Relaxed surfaces of AlIn8As9 (I-4m2)

Miller indices refer to the conventional cell with roughly a = 12.8 Å, c = 6.0 Å. A slab's termination, or an adsorbate's site, needn't be the most stable one. Unless it was free, the lattice is the bulk crystal's, which may come from another functional.

A (100) slab (2 Al, 18 As and 16 In atoms), relaxed in r2SCAN+rVV10:
36
Lattice="6.0297 0 0 0 12.7992 0 0 0 25.0579" pbc="T T F"
As 4.475 2.16 6.881
As 4.475 10.639 6.881
As 4.285 6.4 7.103
In 5.711 0 7.651
In 5.696 4.303 7.729
In 5.696 8.497 7.729
In 3.134 2.168 9.167
In 3.134 10.631 9.167
Al 3.116 6.4 9.265
As 1.636 0 9.368
As 1.688 4.375 9.379
As 1.688 8.425 9.379
As 4.54 6.4 11.317
As 4.602 2.134 11.386
As 4.602 10.665 11.386
In 0.106 0 11.537
In 0.096 4.284 11.514
In 0.096 8.515 11.514
In 3.111 2.115 13.544
In 3.121 6.4 13.521
In 3.111 10.684 13.544
As 1.525 0 13.741
As 1.587 4.266 13.672
As 1.587 8.533 13.672
As 4.703 2.025 15.679
As 4.651 6.4 15.69
As 4.703 10.774 15.679
Al 0.101 0 15.793
In 0.119 4.232 15.89
In 0.119 8.567 15.89
In 2.681 2.097 17.328
In 2.681 10.702 17.328
In 2.696 6.4 17.407
As 1.27 0 17.955
As 1.46 4.239 18.177
As 1.46 8.56 18.177

A (110) slab (4 Al, 36 As and 32 In atoms), relaxed in r2SCAN+rVV10 with the first 42 atoms held:
72
Lattice="6.0297 0 0 0 18.1008 0 0 0 32.4639" pbc="T T F"
As 4.601 1.43 11.598
As 4.443 7.621 11.598
As 1.586 10.48 11.598
As 1.428 16.671 11.598
As 1.507 4.525 11.668
As 4.522 13.576 11.668
In 3.015 0 13.144
In 0 9.05 13.144
In 6.027 2.998 13.167
In 3.017 6.052 13.167
In 3.012 12.049 13.167
In 0.002 15.102 13.167
As 1.507 1.5 14.694
As 4.522 4.525 14.694
As 1.507 7.551 14.694
As 4.522 10.55 14.694
As 1.507 13.576 14.694
As 4.522 16.601 14.694
In 0 0 16.243
In 3.017 2.998 16.22
In 6.027 6.052 16.22
In 3.015 9.05 16.243
In 0.002 12.049 16.22
In 3.012 15.102 16.22
As 1.507 4.525 17.719
As 4.522 13.576 17.719
As 4.443 1.43 17.789
As 4.601 7.621 17.789
As 1.428 10.48 17.789
As 1.586 16.671 17.789
Al 3.015 0 19.219
In 0 2.975 19.219
In 3.015 6.075 19.219
Al 0 9.05 19.219
In 3.015 12.026 19.219
In 0 15.125 19.219
As 1.586 1.43 20.649
As 1.428 7.621 20.649
As 4.601 10.48 20.649
As 4.443 16.671 20.649
As 4.522 4.525 20.718
As 1.507 13.576 20.718
In 5.964 2.931 8.355
In 0 9.05 8.414
In 0.066 15.17 8.355
As 4.273 4.75 8.488
As 1.757 13.351 8.488
As 1.644 1.149 8.643
As 1.847 7.404 8.645
As 4.183 10.697 8.645
As 4.386 16.952 8.643
In 3.006 2.975 10.133
In 6.021 6.049 10.128
In 0.009 12.051 10.128
In 3.024 15.126 10.133
Al 0 0 10.17
Al 3.015 9.05 10.165
In 0 0 22.216
In 3.02 2.989 22.238
In 6.028 6.063 22.238
In 3.015 9.05 22.215
In 0.002 12.038 22.238
In 3.01 15.112 22.238
As 1.253 4.273 23.841
As 4.777 13.828 23.841
As 4.784 1.744 23.874
As 4.741 7.787 23.877
As 1.289 10.313 23.877
As 1.246 16.356 23.874
In 3.015 0 24.07
In 3.014 6.012 24.072
In 3.015 12.089 24.072

A (211) slab (3 Al, 27 As and 24 In atoms), relaxed in r2SCAN+rVV10 with the first 18 atoms held:
54
Lattice="9.5394 0 0 -2.8585 12.4717 0 0 0 25.7609" pbc="T T F"
As 0.048 2.319 11.338
As -0.855 6.259 11.337
As -1.899 10.509 11.321
In 1.906 0.472 11.637
Al 0.953 4.6 11.665
In 0 8.727 11.694
As 5.723 3.511 12.697
As 4.77 7.656 12.709
As 3.817 11.82 12.703
In 7.648 1.77 13.039
In 6.716 5.921 13.059
In 5.741 10.061 13.068
As 1.858 4.805 13.96
As 2.852 0.658 14.085
As 0.855 8.952 14.177
In 3.797 3.077 14.418
In 2.823 7.215 14.423
In 1.893 11.362 14.44
As -0.072 6.548 6.941
As 0.975 2.268 7.053
As -0.998 10.866 7.054
In 0.436 8.891 7.941
Al 2.338 0.542 8.049
In 1.393 4.663 7.963
As 6.613 3.711 8.261
As 5.684 7.855 8.286
As 4.696 12.039 8.267
In 8.507 1.953 8.804
In 7.575 6.099 8.794
In 6.578 10.288 8.783
As 3.847 0.893 9.941
In 4.86 3.336 10.106
In 3.936 7.444 10.125
As 1.974 9.197 10.057
In 2.974 11.625 10.112
As 2.826 5.035 10.152
As 8.695 1.992 15.498
As 7.796 6.28 15.497
As 6.888 10.229 15.501
In 0.107 4.424 15.882
Al -0.863 8.561 15.911
In 1.062 0.224 15.951
In 6.609 1.526 16.866
In 5.719 5.723 16.868
In 4.778 9.811 16.872
As 4.75 3.318 16.999
As 3.777 7.425 17.011
As 2.877 11.573 17.026
In 1.477 6.909 18.133
In 0.57 11.059 18.133
In 2.493 2.775 18.197
As -0.398 8.673 18.346
As 0.614 4.513 18.52
As 1.618 0.374 18.572
